Relaxed structures from a DFT study of the aqueous equilibrium [RuF5(H2O)]⁻ + F⁻ ⇌ [RuF6]²⁻ + H2O

They can include metastable forms and fragments. Learned potentials proposed many of the starting structures.

A dissolved species (6 F and 1 Ru atoms, charge -2, triplet), relaxed in B3LYP-D4 in a continuum of water:
7
pbc="F F F"
Ru 0 0 0
F 1.948 0.104 -0.187
F -1.948 -0.104 0.187
F 0.192 -0.11 1.948
F -0.092 1.897 0.115
F -0.192 0.109 -1.948
F 0.092 -1.897 -0.115

A dissolved species (6 F and 1 Ru atoms, charge -2, triplet), relaxed in B3LYP-D4 in a continuum of water:
7
pbc="F F F"
Ru 0 0 0
F -0.726 -1.493 0.984
F 0.886 -1.242 -1.229
F 1.541 -0.052 1.167
F 0.726 1.493 -0.984
F -0.886 1.242 1.228
F -1.541 0.052 -1.167

A dissolved species (6 F and 1 Ru atoms, charge -2, singlet), relaxed in B3LYP-D4 in a continuum of water:
7
pbc="F F F"
Ru 0 0 0
F -1.37 0.829 1.13
F 1.397 0.66 1.206
F -0.127 -1.603 1.024
F 0.126 1.603 -1.024
F 1.37 -0.829 -1.13
F -1.397 -0.66 -1.206

A dissolved species (6 F and 1 Ru atoms, charge -2, singlet), relaxed in B3LYP-D4 in a continuum of water:
7
pbc="F F F"
Ru 0 0 0
F -1.03 -0.567 1.496
F -0.229 -1.82 -0.844
F 0.229 1.82 0.844
F 1.03 0.567 -1.496
F -1.587 0.601 -0.863
F 1.587 -0.601 0.863

A dissolved species with 12 outer waters (6 F, 24 H, 12 O and 1 Ru atoms, charge -2, triplet), relaxed in B3LYP-D4 in a continuum of water:
43
pbc="F F F"
Ru 1.109 -1.108 -1.185
F 3.055 -1.003 -1.325
F -0.861 -1.223 -1.047
F 1.238 -1.276 0.689
F 1.055 0.857 -0.989
F 0.953 -0.92 -3.056
F 1.171 -3.054 -1.378
O -2.63 0.345 -2.481
H -2.01 -0.278 -2.05
H -3.257 0.582 -1.761
O -0.727 2.365 -2.479
H -0.025 1.862 -2.02
H -1.463 1.71 -2.546
O -4.125 0.992 -0.189
H -3.411 0.599 0.381
H -4.931 0.493 0.014
O 4.545 -2.704 0.212
H 3.89 -3.426 0.349
H 4.057 -2.055 -0.338
O 2.489 -4.578 0.415
H 1.958 -4.088 -0.251
H 2.701 -5.425 -0.006
O -0.179 2.005 1.166
H -0.624 2.772 0.717
H 0.357 1.594 0.455
O 1.285 2.615 3.412
H 2.058 3.119 3.119
H 0.785 2.42 2.583
O -1.995 -0.037 1.137
H -1.381 0.736 1.231
H -1.607 -0.54 0.389
O -1.373 3.968 -0.302
H -1.205 3.467 -1.137
H -2.347 3.912 -0.159
O -4.113 3.711 0.105
H -4.188 2.726 0.051
H -4.355 3.931 1.017
O 6.651 -3.687 -1.25
H 7.378 -3.795 -0.619
H 5.9 -3.335 -0.71
O -1.62 -1.634 3.363
H -2.428 -1.559 3.891
H -1.778 -1.056 2.579

A dissolved species with 12 outer waters (6 F, 24 H, 12 O and 1 Ru atoms, charge -2, triplet), relaxed in B3LYP-D4 in a continuum of water:
43
pbc="F F F"
Ru 1.417 -0.723 -1.976
F 2.753 0.666 -1.596
F 0.07 -2.101 -2.324
F 0.286 0.058 -0.67
F 0.591 0.428 -3.348
F 2.548 -1.476 -3.28
F 2.226 -1.866 -0.611
O 1.315 -1.992 1.923
H 1.731 -1.216 2.377
H 1.642 -1.953 0.998
O 0.867 2.2 2.252
H -0.037 1.815 2.205
H 1.13 2.404 1.326
O -1.798 1.895 -0.413
H -1.865 1.668 0.544
H -0.977 1.444 -0.683
O -1.419 -1.605 1.824
H -1.687 -1.813 0.895
H -0.443 -1.76 1.852
O 0.373 3.137 -2.785
H 0.809 3.163 -1.908
H 0.438 2.195 -3.038
O 1.788 2.829 -0.315
H 2.504 3.476 -0.22
H 2.208 2.038 -0.725
O -1.663 1.037 2.19
H -1.608 0.043 2.09
H -2.299 1.206 2.9
O -2.032 0.056 -4.155
H -2.556 0.094 -3.326
H -1.105 0.154 -3.862
O 2.455 0.186 3.111
H 2.397 0.171 4.078
H 1.88 0.948 2.827
O -2.192 -2.17 -0.775
H -1.381 -2.171 -1.326
H -2.696 -1.384 -1.086
O 1.99 -4.373 3.12
H 1.266 -4.564 3.734
H 1.74 -3.514 2.699
O -3.407 0.15 -1.701
H -2.911 0.854 -1.202
H -4.347 0.369 -1.618
